Relaxed structures from a DFT study of the reaction Ga(C2H5)2* → GaC2H5* + H* + C2H4(g) (β-hydride elimination; the group's β H atom goes to a surface Si atom that is three or more bonds from its site) at the two atoms of one dimer (Si-Ga(C2H5)2 and Si-H) on otherwise clean Si(001)-2×1

They can include metastable forms and reference structures, such as a clean host or a free molecule. Learned potentials proposed many of the starting structures, and made any amorphous part.

A slab (C4GaH43Si112), relaxed in r2SCAN+rVV10 with the first 64 atoms held:
160
Lattice="15.3748 0 0 0 15.3748 0 0 0 25" pbc="T T F"
H 1.922 0.789 6
H 5.766 0.789 6
H 9.609 0.789 6
H 13.453 0.789 6
H 1.922 3.055 6
H 5.766 3.055 6
H 9.609 3.055 6
H 13.453 3.055 6
H 1.922 4.633 6
H 5.766 4.633 6
H 9.609 4.633 6
H 13.453 4.633 6
H 1.922 6.899 6
H 5.766 6.899 6
H 9.609 6.899 6
H 13.453 6.899 6
H 1.922 8.476 6
H 5.766 8.476 6
H 9.609 8.476 6
H 13.453 8.476 6
H 1.922 10.742 6
H 5.766 10.742 6
H 9.609 10.742 6
H 13.453 10.742 6
H 1.922 12.32 6
H 5.766 12.32 6
H 9.609 12.32 6
H 13.453 12.32 6
H 1.922 14.586 6
H 5.766 14.586 6
H 9.609 14.586 6
H 13.453 14.586 6
Si 1.922 1.922 6.968
Si 5.766 1.922 6.968
Si 9.609 1.922 6.968
Si 13.453 1.922 6.968
Si 1.922 5.766 6.968
Si 5.766 5.766 6.968
Si 9.609 5.766 6.968
Si 13.453 5.766 6.968
Si 1.922 9.609 6.968
Si 5.766 9.609 6.968
Si 9.609 9.609 6.968
Si 13.453 9.609 6.968
Si 1.922 13.453 6.968
Si 5.766 13.453 6.968
Si 9.609 13.453 6.968
Si 13.453 13.453 6.968
Si 0 1.922 8.327
Si 3.844 1.922 8.327
Si 7.687 1.922 8.327
Si 11.531 1.922 8.327
Si 0 5.766 8.327
Si 3.844 5.766 8.327
Si 7.687 5.766 8.327
Si 11.531 5.766 8.327
Si 0 9.609 8.327
Si 3.844 9.609 8.327
Si 7.687 9.609 8.327
Si 11.531 9.609 8.327
Si 0 13.453 8.327
Si 3.844 13.453 8.327
Si 7.687 13.453 8.327
Si 11.531 13.453 8.327
Si 3.908 0 9.68
Si 7.675 0 9.685
Si 11.597 0 9.682
Si 15.359 0 9.688
Si 3.862 3.843 9.684
Si 7.634 3.844 9.687
Si 11.548 3.842 9.688
Si 15.311 3.844 9.685
Si 3.905 7.687 9.679
Si 7.66 7.687 9.676
Si 11.59 7.687 9.677
Si 15.354 7.687 9.685
Si 3.862 11.531 9.684
Si 7.633 11.531 9.687
Si 11.547 11.533 9.688
Si 15.309 11.532 9.683
Si 1.956 0 10.942
Si 9.645 -0.001 10.941
Si 1.892 3.843 10.941
Si 1.949 7.685 10.936
Si 9.63 7.688 10.92
Si 1.89 11.531 10.938
Si 9.589 3.846 10.957
Si 9.587 11.529 10.958
Si 5.794 -0.001 11.137
Si 13.481 0.001 11.148
Si 5.74 3.844 11.137
Si 13.424 3.843 11.148
Si 5.786 7.688 11.137
Si 13.473 7.687 11.139
Si 5.741 11.53 11.137
Si 13.423 11.534 11.146
Si 1.923 1.922 12.269
Si 9.613 1.916 12.275
Si 1.921 5.766 12.267
Si 9.576 5.781 12.253
Si 1.916 9.607 12.261
Si 9.575 9.593 12.254
Si 1.922 13.451 12.268
Si 9.613 13.458 12.279
Si 5.763 1.921 12.541
Si 5.775 5.762 12.542
Si 5.775 9.612 12.543
Si 5.763 13.452 12.543
Si 13.45 1.921 12.563
Si 13.452 5.772 12.554
Si 13.452 9.604 12.55
Si 13.451 13.456 12.562
Si 3.742 1.816 13.802
Si 11.422 1.801 13.823
Si 0.111 2.026 13.809
Si 7.785 2.016 13.798
Si 0.11 5.661 13.81
Si 7.806 5.738 13.776
Si 11.397 5.823 13.775
Si 3.746 5.869 13.79
Si 3.74 9.505 13.78
Si 7.807 9.637 13.783
Si 11.399 9.556 13.772
Si 0.108 9.714 13.808
Si 0.111 13.348 13.808
Si 7.784 13.355 13.804
Si 3.74 13.556 13.8
Si 11.425 13.579 13.824
Si 1.006 -0.001 14.542
Si 2.862 3.845 14.54
Si 10.493 3.813 14.528
Si 2.859 11.526 14.539
Si 10.498 11.567 14.524
Si 8.667 -0.001 14.552
Si 1 7.689 14.551
Si 8.246 7.682 15.044
Si 10.665 7.692 15.045
Si 8.282 3.871 15.185
Si 3.244 7.69 15.245
Si 8.292 11.504 15.195
Si 10.892 0.002 15.29
Si 0.636 3.843 15.265
Si 0.633 11.531 15.266
Si 3.233 15.372 15.261
H 11.282 7.693 16.403
H 5.614 10.53 16.353
H 5.853 5.341 16.671
Ga 6.796 7.704 17.006
H 4.435 9.742 17.4
C 5.398 10.258 17.392
C 5.962 5.998 17.539
H 4.957 6.215 17.913
H 5.282 11.194 17.947
C 6.515 9.394 17.989
H 7.452 9.956 17.999
H 7.815 5.086 18.254
C 6.814 5.323 18.621
H 6.366 4.383 18.954
H 6.275 9.138 19.026
H 6.925 5.957 19.504

A slab (C4GaH43Si112), relaxed in r2SCAN+rVV10 with the first 64 atoms held:
160
Lattice="15.3748 0 0 0 15.3748 0 0 0 27.5" pbc="T T F"
H 1.922 0.789 6
H 5.766 0.789 6
H 9.609 0.789 6
H 13.453 0.789 6
H 1.922 3.055 6
H 5.766 3.055 6
H 9.609 3.055 6
H 13.453 3.055 6
H 1.922 4.633 6
H 5.766 4.633 6
H 9.609 4.633 6
H 13.453 4.633 6
H 1.922 6.899 6
H 5.766 6.899 6
H 9.609 6.899 6
H 13.453 6.899 6
H 1.922 8.476 6
H 5.766 8.476 6
H 9.609 8.476 6
H 13.453 8.476 6
H 1.922 10.742 6
H 5.766 10.742 6
H 9.609 10.742 6
H 13.453 10.742 6
H 1.922 12.32 6
H 5.766 12.32 6
H 9.609 12.32 6
H 13.453 12.32 6
H 1.922 14.586 6
H 5.766 14.586 6
H 9.609 14.586 6
H 13.453 14.586 6
Si 1.922 1.922 6.968
Si 5.766 1.922 6.968
Si 9.609 1.922 6.968
Si 13.453 1.922 6.968
Si 1.922 5.766 6.968
Si 5.766 5.766 6.968
Si 9.609 5.766 6.968
Si 13.453 5.766 6.968
Si 1.922 9.609 6.968
Si 5.766 9.609 6.968
Si 9.609 9.609 6.968
Si 13.453 9.609 6.968
Si 1.922 13.453 6.968
Si 5.766 13.453 6.968
Si 9.609 13.453 6.968
Si 13.453 13.453 6.968
Si 0 1.922 8.327
Si 3.844 1.922 8.327
Si 7.687 1.922 8.327
Si 11.531 1.922 8.327
Si 0 5.766 8.327
Si 3.844 5.766 8.327
Si 7.687 5.766 8.327
Si 11.531 5.766 8.327
Si 0 9.609 8.327
Si 3.844 9.609 8.327
Si 7.687 9.609 8.327
Si 11.531 9.609 8.327
Si 0 13.453 8.327
Si 3.844 13.453 8.327
Si 7.687 13.453 8.327
Si 11.531 13.453 8.327
Si 3.908 0 9.682
Si 7.673 0 9.686
Si 11.597 0 9.68
Si 15.36 0 9.687
Si 3.863 3.843 9.685
Si 7.633 3.844 9.688
Si 11.547 3.842 9.686
Si 15.311 3.844 9.683
Si 3.905 7.688 9.68
Si 7.66 7.688 9.677
Si 11.59 7.687 9.677
Si 15.355 7.687 9.685
Si 3.864 11.532 9.686
Si 7.633 11.531 9.688
Si 11.547 11.532 9.686
Si 15.311 11.531 9.682
Si 1.955 0 10.944
Si 9.645 0 10.938
Si 1.892 3.843 10.94
Si 1.95 7.686 10.937
Si 9.63 7.687 10.921
Si 1.892 11.533 10.939
Si 9.588 3.846 10.957
Si 9.588 11.528 10.957
Si 5.793 -0.001 11.141
Si 13.481 0.002 11.143
Si 5.74 3.842 11.142
Si 13.423 3.845 11.142
Si 5.786 7.688 11.14
Si 13.474 7.687 11.137
Si 5.741 11.532 11.142
Si 13.424 11.532 11.141
Si 1.921 1.924 12.271
Si 9.614 1.915 12.274
Si 1.921 5.766 12.266
Si 9.576 5.78 12.254
Si 1.917 9.608 12.262
Si 9.575 9.593 12.255
Si 1.923 13.451 12.271
Si 9.619 13.459 12.274
Si 5.774 5.762 12.545
Si 13.452 5.771 12.55
Si 5.775 9.613 12.547
Si 13.452 9.605 12.546
Si 5.762 1.918 12.55
Si 13.449 1.924 12.554
Si 5.764 13.456 12.552
Si 13.451 13.453 12.552
Si 3.735 1.816 13.808
Si 11.427 1.802 13.818
Si 0.103 2.033 13.804
Si 7.79 2.011 13.803
Si 0.108 5.661 13.807
Si 7.807 5.737 13.778
Si 11.4 5.821 13.774
Si 3.745 5.868 13.791
Si 3.739 9.508 13.785
Si 7.809 9.638 13.785
Si 11.402 9.555 13.77
Si 0.106 9.715 13.804
Si 0.104 13.345 13.802
Si 7.794 13.36 13.801
Si 3.737 13.559 13.811
Si 11.431 13.576 13.818
Si 0.978 0.001 14.539
Si 8.695 -0.001 14.55
Si 2.853 3.847 14.54
Si 10.497 3.812 14.528
Si 0.996 7.689 14.547
Si 2.852 11.528 14.542
Si 10.505 11.566 14.525
Si 8.254 7.682 15.044
Si 10.671 7.691 15.042
Si 8.286 3.869 15.187
Si 3.236 7.689 15.243
Si 8.298 11.508 15.191
Si 3.2 0.001 15.262
Si 10.921 0.001 15.291
Si 0.627 3.846 15.268
Si 0.623 11.531 15.264
H 11.288 7.692 16.4
H 5.604 10.501 16.36
H 5.844 5.366 16.681
Ga 6.828 7.713 17.019
H 4.459 9.703 17.438
C 5.411 10.24 17.407
C 5.964 6.021 17.55
H 4.964 6.254 17.925
C 6.555 9.406 17.996
H 7.482 9.984 17.983
H 5.282 11.18 17.95
H 7.802 5.075 18.263
C 6.804 5.329 18.629
H 6.34 4.395 18.959
H 6.336 9.159 19.04
H 6.925 5.959 19.515

A slab (C2GaH39Si112), relaxed in r2SCAN+rVV10 with the first 64 atoms held:
154
Lattice="15.3748 0 0 0 15.3748 0 0 0 27.5" pbc="T T F"
H 1.922 0.789 6
H 5.766 0.789 6
H 9.609 0.789 6
H 13.453 0.789 6
H 1.922 3.055 6
H 5.766 3.055 6
H 9.609 3.055 6
H 13.453 3.055 6
H 1.922 4.633 6
H 5.766 4.633 6
H 9.609 4.633 6
H 13.453 4.633 6
H 1.922 6.899 6
H 5.766 6.899 6
H 9.609 6.899 6
H 13.453 6.899 6
H 1.922 8.476 6
H 5.766 8.476 6
H 9.609 8.476 6
H 13.453 8.476 6
H 1.922 10.742 6
H 5.766 10.742 6
H 9.609 10.742 6
H 13.453 10.742 6
H 1.922 12.32 6
H 5.766 12.32 6
H 9.609 12.32 6
H 13.453 12.32 6
H 1.922 14.586 6
H 5.766 14.586 6
H 9.609 14.586 6
H 13.453 14.586 6
Si 1.922 1.922 6.968
Si 5.766 1.922 6.968
Si 9.609 1.922 6.968
Si 13.453 1.922 6.968
Si 1.922 5.766 6.968
Si 5.766 5.766 6.968
Si 9.609 5.766 6.968
Si 13.453 5.766 6.968
Si 1.922 9.609 6.968
Si 5.766 9.609 6.968
Si 9.609 9.609 6.968
Si 13.453 9.609 6.968
Si 1.922 13.453 6.968
Si 5.766 13.453 6.968
Si 9.609 13.453 6.968
Si 13.453 13.453 6.968
Si 0 1.922 8.327
Si 3.844 1.922 8.327
Si 7.687 1.922 8.327
Si 11.531 1.922 8.327
Si 0 5.766 8.327
Si 3.844 5.766 8.327
Si 7.687 5.766 8.327
Si 11.531 5.766 8.327
Si 0 9.609 8.327
Si 3.844 9.609 8.327
Si 7.687 9.609 8.327
Si 11.531 9.609 8.327
Si 0 13.453 8.327
Si 3.844 13.453 8.327
Si 7.687 13.453 8.327
Si 11.531 13.453 8.327
Si 3.907 0.002 9.686
Si 7.672 0.001 9.692
Si 11.575 0.006 9.699
Si 15.348 -0.001 9.69
Si 3.86 3.839 9.678
Si 7.636 3.843 9.679
Si 11.565 3.834 9.671
Si 15.318 3.84 9.676
Si 3.9 7.693 9.673
Si 7.666 7.69 9.676
Si 11.597 7.695 9.673
Si 15.359 7.69 9.682
Si 3.868 11.529 9.693
Si 7.631 11.528 9.694
Si 11.532 11.526 9.697
Si 15.309 11.533 9.682
Si 1.948 -0.001 10.939
Si 1.895 3.843 10.936
Si 9.604 3.818 10.92
Si 1.952 7.692 10.938
Si 9.639 7.703 10.918
Si 1.89 11.535 10.939
Si 9.621 0.014 10.983
Si 9.571 11.506 10.986
Si 5.796 0.003 11.149
Si 5.74 3.833 11.122
Si 13.439 3.831 11.13
Si 5.781 7.705 11.121
Si 13.482 7.693 11.132
Si 13.42 11.538 11.139
Si 13.469 0.003 11.154
Si 5.748 11.523 11.16
Si 9.692 5.761 12.167
Si 1.916 1.921 12.263
Si 9.607 1.946 12.314
Si 1.934 5.767 12.26
Si 1.915 9.614 12.266
Si 9.55 9.57 12.315
Si 9.6 13.447 12.29
Si 1.922 13.454 12.27
Si 5.756 5.769 12.484
Si 13.484 5.761 12.516
Si 13.451 9.615 12.541
Si 5.765 1.931 12.559
Si 13.437 1.925 12.565
Si 5.779 9.597 12.578
Si 5.766 13.456 12.559
Si 13.443 13.452 12.563
Si 7.854 5.764 13.562
Si 11.447 5.759 13.719
Si 3.73 1.82 13.794
Si 11.4 1.88 13.821
Si 0.103 2.035 13.802
Si 0.118 5.653 13.789
Si 3.754 5.879 13.788
Si 3.734 9.513 13.794
Si 11.414 9.557 13.784
Si 0.099 9.729 13.802
Si 0.105 13.35 13.805
Si 7.786 13.353 13.823
Si 3.737 13.57 13.81
Si 11.414 13.554 13.828
Si 7.771 2.025 13.862
Si 7.786 9.601 13.893
Si 0.991 0.007 14.537
Si 2.858 3.855 14.526
Si 0.976 7.692 14.519
Si 2.857 11.54 14.542
Si 10.484 11.547 14.563
Si 8.692 15.373 14.575
Si 10.849 3.867 14.966
Si 8.456 3.985 15.034
Si 8.377 7.565 15.021
Si 10.775 7.625 14.981
Si 10.91 0.023 15.235
Si 3.196 7.697 15.234
Si 8.272 11.51 15.245
Si 3.216 0.014 15.266
Si 0.635 3.849 15.264
Si 0.631 11.538 15.264
H 5.17 3.686 16.288
H 11.394 3.925 16.354
Ga 7.459 5.756 16.403
H 11.354 7.615 16.356
H 5.015 6.203 16.846
C 5.237 4.081 17.308
C 5.729 5.524 17.322
H 4.245 3.99 17.762
H 5.909 3.414 17.853
H 5.861 5.891 18.344
